Relaxed structures: Pm-3m TiRu(110) on I-42d CuInTe2(110)

4 cells of TiRu(110) on 1 of CuInTe2(110), with [1-1-2] along [1-11]; the film is strained by +1.3% and +1.2% in the plane and −0.8% along its normal. The learned potential PET-MAD placed the film on the substrate, for up to three pairs of terminations. DFT then relaxed up to 6 Å on each side of the interface, with the rest of the substrate held and the rest of the film rigid, and the same atoms of each slab alone.

The interface (11 Cu, 11 In, 24 Ru, 22 Te and 24 Ti atoms), relaxed in r2SCAN+rVV10:
92
Lattice="7.5997 0 0 -2.5272 7.1672 0 0 0 50.4" pbc="T T F"
Te 2.294 6.181 7.606
Te -0.016 2.795 7.717
In 7.072 0.182 8.54
Cu 2.158 3.858 8.526
Te 3.759 2.514 9.934
Cu 1.48 7.069 9.87
In -1.269 3.646 10.065
Te -1.065 6.421 10.235
Te 2.629 6.36 12.086
In 2.54 3.551 12.24
Cu -2.525 7.165 12.222
Te -0.084 2.565 12.389
Te -1.348 6.149 14.284
In 3.8 0 14.434
Cu -1.264 3.584 14.434
Te 3.889 2.81 14.584
Te 0.089 2.81 16.479
In 0 0 16.629
Cu 2.536 3.584 16.629
Te 2.452 6.149 16.779
Te 3.715 2.565 18.674
Cu 3.8 0 18.824
In -1.264 3.584 18.824
Te -1.174 6.394 18.974
Te 2.625 6.394 20.869
Cu 0 0 21.019
In 2.536 3.584 21.019
Te -0.084 2.565 21.169
Te -1.348 6.149 23.064
In 3.8 0 23.214
Cu -1.264 3.584 23.214
Te 3.889 2.81 23.365
Te 0.079 2.774 25.213
Cu 2.474 3.626 25.315
In -2.495 7.117 25.471
Te 2.436 6.153 25.583
Te 3.659 2.503 27.281
In 6.231 3.614 27.461
Cu 1.192 7.115 27.617
Te -1.268 6.393 27.925
Te 2.446 6.307 29.806
Te -0.174 2.572 29.867
In 3.074 3.158 29.91
Cu 5.091 6.968 30.139
Ru 6.188 0.825 32.127
Ti 1.217 1.62 32.105
Ti 6.124 3.575 32.099
Ru 1.128 4.398 32.123
Ti 3.762 5.282 32.086
Ti 1.047 7.114 32.075
Ru 3.674 2.592 32.288
Ru -1.384 6.18 32.269
Ti 4.967 1.682 34.246
Ru -0.122 2.595 34.21
Ti 2.403 3.503 34.228
Ti -0.101 5.273 34.233
Ru 2.412 6.183 34.206
Ti 4.96 7.069 34.214
Ru 2.419 0.814 34.277
Ru 4.939 4.38 34.279
Ru 6.217 0.8 36.382
Ti 1.151 1.696 36.384
Ru 3.683 2.593 36.4
Ti 6.215 3.49 36.389
Ru 1.151 4.387 36.376
Ti 3.689 5.281 36.385
Ru -1.379 6.177 36.393
Ti 1.152 7.075 36.392
Ru 2.417 0.802 38.501
Ti 4.948 1.699 38.525
Ru -0.115 2.594 38.501
Ti 2.417 3.49 38.525
Ru 4.953 4.385 38.501
Ti -0.115 5.282 38.525
Ru 2.421 6.177 38.501
Ti 4.953 7.074 38.525
Ru 6.217 0.802 40.655
Ti 1.153 1.697 40.722
Ru 3.686 2.594 40.655
Ti 6.221 3.489 40.722
Ru 1.154 4.386 40.655
Ti 3.689 5.281 40.722
Ru -1.378 6.178 40.655
Ti 1.157 7.072 40.722
Ru 2.421 0.799 42.658
Ru -0.11 2.591 42.658
Ru 4.957 4.383 42.658
Ru 2.426 6.174 42.658
Ti 4.957 1.7 42.817
Ti 2.425 3.492 42.817
Ti -0.106 5.284 42.817
Ti 4.962 7.076 42.817

The strained slab of Pm-3m TiRu(110) alone (24 Ru and 24 Ti atoms), relaxed in r2SCAN+rVV10:
48
Lattice="7.5997 0 0 -2.5272 7.1672 0 0 0 24" pbc="T T F"
Ti 1.136 1.701 6.659
Ti 6.204 3.493 6.659
Ti 3.673 5.284 6.659
Ti 1.141 7.076 6.659
Ru 6.202 0.804 6.808
Ru 3.67 2.596 6.808
Ru 1.139 4.388 6.808
Ru -1.393 6.18 6.808
Ru 2.401 0.805 8.811
Ti 4.935 1.701 8.757
Ru -0.13 2.597 8.811
Ti 2.403 3.493 8.757
Ru 4.938 4.389 8.811
Ti -0.129 5.285 8.757
Ru 2.406 6.181 8.811
Ti 4.939 7.077 8.757
Ru 6.2 0.805 10.938
Ti 1.135 1.7 10.924
Ru 3.669 2.596 10.938
Ti 6.202 3.492 10.924
Ru 1.137 4.388 10.938
Ti 3.671 5.284 10.924
Ru -1.395 6.18 10.938
Ti 1.139 7.076 10.924
Ru 2.401 0.804 13.044
Ru -0.131 2.595 13.044
Ru 4.937 4.387 13.044
Ru 2.405 6.179 13.044
Ti 4.932 1.701 13.068
Ti 2.401 3.493 13.068
Ti -0.131 5.284 13.068
Ti 4.937 7.076 13.068
Ru 6.201 0.804 15.198
Ru 3.67 2.596 15.198
Ru 1.138 4.388 15.198
Ru -1.394 6.18 15.198
Ti 1.137 1.699 15.266
Ti 6.205 3.491 15.266
Ti 3.673 5.283 15.266
Ti 1.141 7.074 15.266
Ru 2.405 0.801 17.201
Ru -0.126 2.593 17.201
Ru 4.941 4.385 17.201
Ru 2.41 6.176 17.201
Ti 4.941 1.702 17.36
Ti 2.409 3.494 17.36
Ti -0.122 5.286 17.36
Ti 4.946 7.078 17.36
